Relaxed structures from a DFT study of CH3CCHCCH2 adsorbed on Sc/Si-terminated ScSi(010) (axes c < a < b)

They can include metastable forms and reference structures, such as a clean host or a free molecule. Learned potentials proposed many of the starting structures, and made any amorphous part.

A slab (C5H6Sc32Si32), relaxed in rev-vdW-DF2 with the first 32 atoms held:
75
Lattice="10.8048 0 0 -0.896 10.7675 0 0 0 25" pbc="T T F"
Sc 0.619 0.673 6
Sc 6.022 0.673 6
Sc 3.096 3.365 6
Sc 8.499 3.365 6
Sc 0.171 6.057 6
Sc 5.574 6.057 6
Sc 2.648 8.749 6
Sc 8.051 8.749 6
Si 3.321 0.673 6.562
Si 8.723 0.673 6.562
Si 0.395 3.365 6.562
Si 5.798 3.365 6.562
Si 2.873 6.057 6.562
Si 8.275 6.057 6.562
Si -0.053 8.749 6.562
Si 5.35 8.749 6.562
Si 4.559 2.019 8.182
Si 9.961 2.019 8.182
Si 1.634 4.711 8.182
Si 7.036 4.711 8.182
Si 4.111 7.403 8.182
Si 9.514 7.403 8.182
Si 1.186 10.095 8.182
Si 6.588 10.095 8.182
Sc 1.858 2.019 8.744
Sc 7.26 2.019 8.744
Sc 4.335 4.711 8.744
Sc 9.738 4.711 8.744
Sc 1.41 7.403 8.744
Sc 6.812 7.403 8.744
Sc 3.887 10.095 8.744
Sc 9.289 10.095 8.744
Sc 4.571 2.02 10.933
Sc 9.985 2.014 10.934
Sc 7.046 4.729 10.925
Sc 4.103 7.402 10.948
Sc 9.49 7.397 10.937
Sc 1.171 10.097 10.922
Sc 6.582 10.092 10.949
Sc 1.647 4.7 10.954
Si 1.88 2.013 11.531
Si 7.274 2.021 11.465
Si 4.34 4.708 11.519
Si 9.754 4.709 11.493
Si 1.383 7.388 11.454
Si 6.798 7.418 11.52
Si 3.882 10.097 11.513
Si 9.276 10.09 11.518
Si 2.551 8.752 13.021
Si 6.089 0.693 13.093
Si 8.514 3.357 13.142
Si 5.606 6.046 13.105
Si 0.636 0.671 13.173
Si 3.113 3.354 13.173
Si 0.195 6.06 13.154
Si 7.991 8.746 13.194
Sc 8.73 0.68 13.593
Sc 5.827 3.35 13.565
Sc 0.396 3.372 13.592
Sc 8.296 6.036 13.578
Sc -0.087 8.74 13.579
Sc 3.407 0.576 13.747
Sc 2.958 6.178 13.746
Sc 5.111 8.722 13.853
C 3.775 7.372 15.442
C 3.855 9.894 15.377
H 4.655 1.271 15.646
H 3.592 5.195 15.807
C 4.244 0.28 15.942
C 3.89 8.617 16.035
C 3.953 6.137 16.299
H 5.012 5.921 16.537
H 3.667 0.294 16.875
H 4.152 8.676 17.111
H 3.389 6.205 17.245

A slab (C5H6Sc32Si32), relaxed in rev-vdW-DF2 with the first 32 atoms held:
75
Lattice="10.8048 0 0 -0.896 10.7675 0 0 0 25" pbc="T T F"
Sc 0.619 0.673 6
Sc 6.022 0.673 6
Sc 3.096 3.365 6
Sc 8.499 3.365 6
Sc 0.171 6.057 6
Sc 5.574 6.057 6
Sc 2.648 8.749 6
Sc 8.051 8.749 6
Si 3.321 0.673 6.562
Si 8.723 0.673 6.562
Si 0.395 3.365 6.562
Si 5.798 3.365 6.562
Si 2.873 6.057 6.562
Si 8.275 6.057 6.562
Si -0.053 8.749 6.562
Si 5.35 8.749 6.562
Si 4.559 2.019 8.182
Si 9.961 2.019 8.182
Si 1.634 4.711 8.182
Si 7.036 4.711 8.182
Si 4.111 7.403 8.182
Si 9.514 7.403 8.182
Si 1.186 10.095 8.182
Si 6.588 10.095 8.182
Sc 1.858 2.019 8.744
Sc 7.26 2.019 8.744
Sc 4.335 4.711 8.744
Sc 9.738 4.711 8.744
Sc 1.41 7.403 8.744
Sc 6.812 7.403 8.744
Sc 3.887 10.095 8.744
Sc 9.289 10.095 8.744
Sc 4.564 2.018 10.922
Sc 9.961 2.006 10.941
Sc 1.647 4.693 10.94
Sc 7.027 4.723 10.948
Sc 4.13 7.409 10.934
Sc 1.176 10.095 10.946
Sc 6.574 10.112 10.921
Sc 9.511 7.405 10.952
Si 1.856 2 11.505
Si 7.262 2.037 11.505
Si 4.349 4.719 11.499
Si 9.709 4.66 11.476
Si 1.461 7.425 11.488
Si 6.801 7.41 11.496
Si 3.873 10.093 11.499
Si 9.286 10.104 11.492
Si 0.204 6.013 12.909
Si 3.147 3.317 13.082
Si 7.984 8.815 13.063
Si 0.611 0.65 13.184
Si 6.013 0.683 13.157
Si 8.499 3.389 13.189
Si 5.583 6.07 13.185
Si 2.631 8.747 13.182
Sc 3.323 0.669 13.592
Sc 8.708 0.689 13.583
Sc 5.795 3.372 13.594
Sc 5.331 8.764 13.582
Sc 0.461 3.43 13.694
Sc 2.809 6.001 13.675
Sc 8.377 6.196 13.702
Sc -0.172 8.631 13.699
C 0.637 5.809 14.79
H 2.578 4.714 15.314
C 1.448 4.718 15.357
C 9.519 7.352 15.368
C -0.182 6.597 15.697
H 8.928 9.23 16.328
H 1.213 4.504 16.413
H 7.744 7.947 16.494
C 8.831 8.136 16.47
H 0.147 6.538 16.755
H 9.238 7.898 17.47

A slab (C5H6Sc32Si32), relaxed in rev-vdW-DF2 with the first 32 atoms held:
75
Lattice="10.8048 0 0 -0.896 10.7675 0 0 0 25" pbc="T T F"
Sc 0.619 0.673 6
Sc 6.022 0.673 6
Sc 3.096 3.365 6
Sc 8.499 3.365 6
Sc 0.171 6.057 6
Sc 5.574 6.057 6
Sc 2.648 8.749 6
Sc 8.051 8.749 6
Si 3.321 0.673 6.562
Si 8.723 0.673 6.562
Si 0.395 3.365 6.562
Si 5.798 3.365 6.562
Si 2.873 6.057 6.562
Si 8.275 6.057 6.562
Si -0.053 8.749 6.562
Si 5.35 8.749 6.562
Si 4.559 2.019 8.182
Si 9.961 2.019 8.182
Si 1.634 4.711 8.182
Si 7.036 4.711 8.182
Si 4.111 7.403 8.182
Si 9.514 7.403 8.182
Si 1.186 10.095 8.182
Si 6.588 10.095 8.182
Sc 1.858 2.019 8.744
Sc 7.26 2.019 8.744
Sc 4.335 4.711 8.744
Sc 9.738 4.711 8.744
Sc 1.41 7.403 8.744
Sc 6.812 7.403 8.744
Sc 3.887 10.095 8.744
Sc 9.289 10.095 8.744
Sc 4.545 2.031 10.947
Sc 10.001 1.983 10.891
Sc 1.683 4.743 10.937
Sc 7.045 4.703 10.948
Sc 9.5 7.416 10.947
Sc 6.56 10.043 10.937
Sc 4.107 7.407 10.954
Sc 1.163 10.116 10.965
Si 7.228 1.929 11.422
Si 9.825 4.751 11.422
Si 1.867 2.078 11.524
Si 4.354 4.71 11.523
Si 1.401 7.424 11.501
Si 6.815 7.384 11.523
Si 3.866 10.102 11.501
Si 9.231 10.081 11.524
Si 8.587 3.284 12.74
Si 0.554 0.734 13.093
Si 5.548 6.081 13.147
Si 6.002 0.686 13.169
Si 3.139 3.394 13.214
Si 0.157 6.076 13.169
Si 8.026 8.704 13.214
Si 2.628 8.768 13.193
Sc 3.33 0.698 13.584
Sc 2.854 6.079 13.596
Sc -0.076 8.739 13.584
Sc 5.327 8.766 13.596
Sc 8.713 0.736 13.651
Sc 0.332 3.371 13.65
Sc 5.993 3.439 13.672
Sc 8.218 5.857 13.672
C 8.814 3.075 14.589
C -0.049 1.29 14.844
C 7.806 4.005 15.243
C 9.739 2.226 15.307
H 0.562 10.671 15.645
H 7.093 3.474 15.923
H 8.279 4.76 15.92
C 0.688 0.616 16.005
H 9.657 2.302 16.404
H 1.211 1.348 16.647
H 0.004 0.042 16.655

A slab (C5H6Sc32Si32), relaxed in rev-vdW-DF2 with the first 32 atoms held:
75
Lattice="10.8048 0 0 -0.896 10.7675 0 0 0 25" pbc="T T F"
Sc 0.619 0.673 6
Sc 6.022 0.673 6
Sc 3.096 3.365 6
Sc 8.499 3.365 6
Sc 0.171 6.057 6
Sc 5.574 6.057 6
Sc 2.648 8.749 6
Sc 8.051 8.749 6
Si 3.321 0.673 6.562
Si 8.723 0.673 6.562
Si 0.395 3.365 6.562
Si 5.798 3.365 6.562
Si 2.873 6.057 6.562
Si 8.275 6.057 6.562
Si -0.053 8.749 6.562
Si 5.35 8.749 6.562
Si 4.559 2.019 8.182
Si 9.961 2.019 8.182
Si 1.634 4.711 8.182
Si 7.036 4.711 8.182
Si 4.111 7.403 8.182
Si 9.514 7.403 8.182
Si 1.186 10.095 8.182
Si 6.588 10.095 8.182
Sc 1.858 2.019 8.744
Sc 7.26 2.019 8.744
Sc 4.335 4.711 8.744
Sc 9.738 4.711 8.744
Sc 1.41 7.403 8.744
Sc 6.812 7.403 8.744
Sc 3.887 10.095 8.744
Sc 9.289 10.095 8.744
Sc 4.572 2.01 10.947
Sc 9.98 2.005 10.921
Sc 1.62 4.709 10.941
Sc 4.092 7.413 10.94
Sc 9.515 7.393 10.946
Sc 1.184 10.099 10.922
Sc 6.593 10.113 10.934
Sc 7.039 4.707 10.952
Si 1.876 2.022 11.505
Si 7.268 2.007 11.496
Si 4.287 4.676 11.476
Si 9.746 4.707 11.493
Si 1.391 7.399 11.506
Si 6.83 7.454 11.488
Si 3.893 10.108 11.498
Si 9.289 10.079 11.499
Si 5.527 6.084 12.907
Si 8.57 3.302 13.063
Si 2.596 8.794 13.083
Si 0.63 0.664 13.157
Si 6.034 0.682 13.184
Si 3.12 3.366 13.189
Si 0.148 6.046 13.184
Si 8.051 8.729 13.182
Sc 3.328 0.67 13.594
Sc 8.74 0.655 13.582
Sc 0.412 3.351 13.583
Sc -0.058 8.75 13.592
Sc 5.926 3.476 13.699
Sc 8.166 5.926 13.7
Sc 2.932 6.127 13.694
Sc 5.299 8.679 13.674
C 5.288 6.494 14.789
H 4.044 8.343 15.317
C 6.984 4.703 15.367
C 4.136 7.216 15.356
C 6.134 5.735 15.697
H 8.889 4.24 16.345
H 3.939 6.963 16.41
H 7.695 2.965 16.482
C 7.804 4.064 16.471
H 6.036 6.047 16.758
H 7.522 4.44 17.473

A slab (C5H6Sc32Si32), relaxed in rev-vdW-DF2 with the first 32 atoms held:
75
Lattice="10.8048 0 0 -0.896 10.7675 0 0 0 25" pbc="T T F"
Sc 0.619 0.673 6
Sc 6.022 0.673 6
Sc 3.096 3.365 6
Sc 8.499 3.365 6
Sc 0.171 6.057 6
Sc 5.574 6.057 6
Sc 2.648 8.749 6
Sc 8.051 8.749 6
Si 3.321 0.673 6.562
Si 8.723 0.673 6.562
Si 0.395 3.365 6.562
Si 5.798 3.365 6.562
Si 2.873 6.057 6.562
Si 8.275 6.057 6.562
Si -0.053 8.749 6.562
Si 5.35 8.749 6.562
Si 4.559 2.019 8.182
Si 9.961 2.019 8.182
Si 1.634 4.711 8.182
Si 7.036 4.711 8.182
Si 4.111 7.403 8.182
Si 9.514 7.403 8.182
Si 1.186 10.095 8.182
Si 6.588 10.095 8.182
Sc 1.858 2.019 8.744
Sc 7.26 2.019 8.744
Sc 4.335 4.711 8.744
Sc 9.738 4.711 8.744
Sc 1.41 7.403 8.744
Sc 6.812 7.403 8.744
Sc 3.887 10.095 8.744
Sc 9.289 10.095 8.744
Sc 9.944 2.036 10.91
Sc 1.632 4.714 10.944
Sc 7.035 4.708 10.935
Sc 4.119 7.393 10.935
Sc 1.199 10.082 10.924
Sc 4.562 2.003 10.958
Sc 9.526 7.407 10.956
Sc 6.588 10.101 10.96
Si 1.874 2.039 11.451
Si 7.251 2.008 11.527
Si 4.331 4.692 11.503
Si 9.74 4.725 11.512
Si 1.409 7.389 11.509
Si 6.826 7.409 11.504
Si 3.896 10.097 11.523
Si 9.268 10.081 11.469
Si 0.606 0.707 12.901
Si 8.472 3.385 13.111
Si 2.69 8.71 13.092
Si 6.008 0.665 13.214
Si 3.081 3.318 13.169
Si 5.579 6.049 13.164
Si 0.174 6.061 13.183
Si 8.084 8.768 13.172
Sc 5.78 3.364 13.6
Sc 2.879 6.024 13.583
Sc 8.273 6.072 13.591
Sc 5.375 8.734 13.592
Sc 8.872 0.728 13.742
Sc 0.357 3.267 13.694
Sc 0.029 8.892 13.719
Sc 3.12 0.547 13.773
C 10.503 1.368 15.358
C 0.694 10.345 15.423
H 0.988 8.155 15.716
H 9.85 3.383 15.837
C 0.477 0.256 15.888
C -0.179 2.609 15.964
C 1.107 9.139 16.257
H 2.183 9.144 16.496
H 0.563 2.81 16.75
H -0.815 10.712 16.876
H 0.529 9.033 17.194
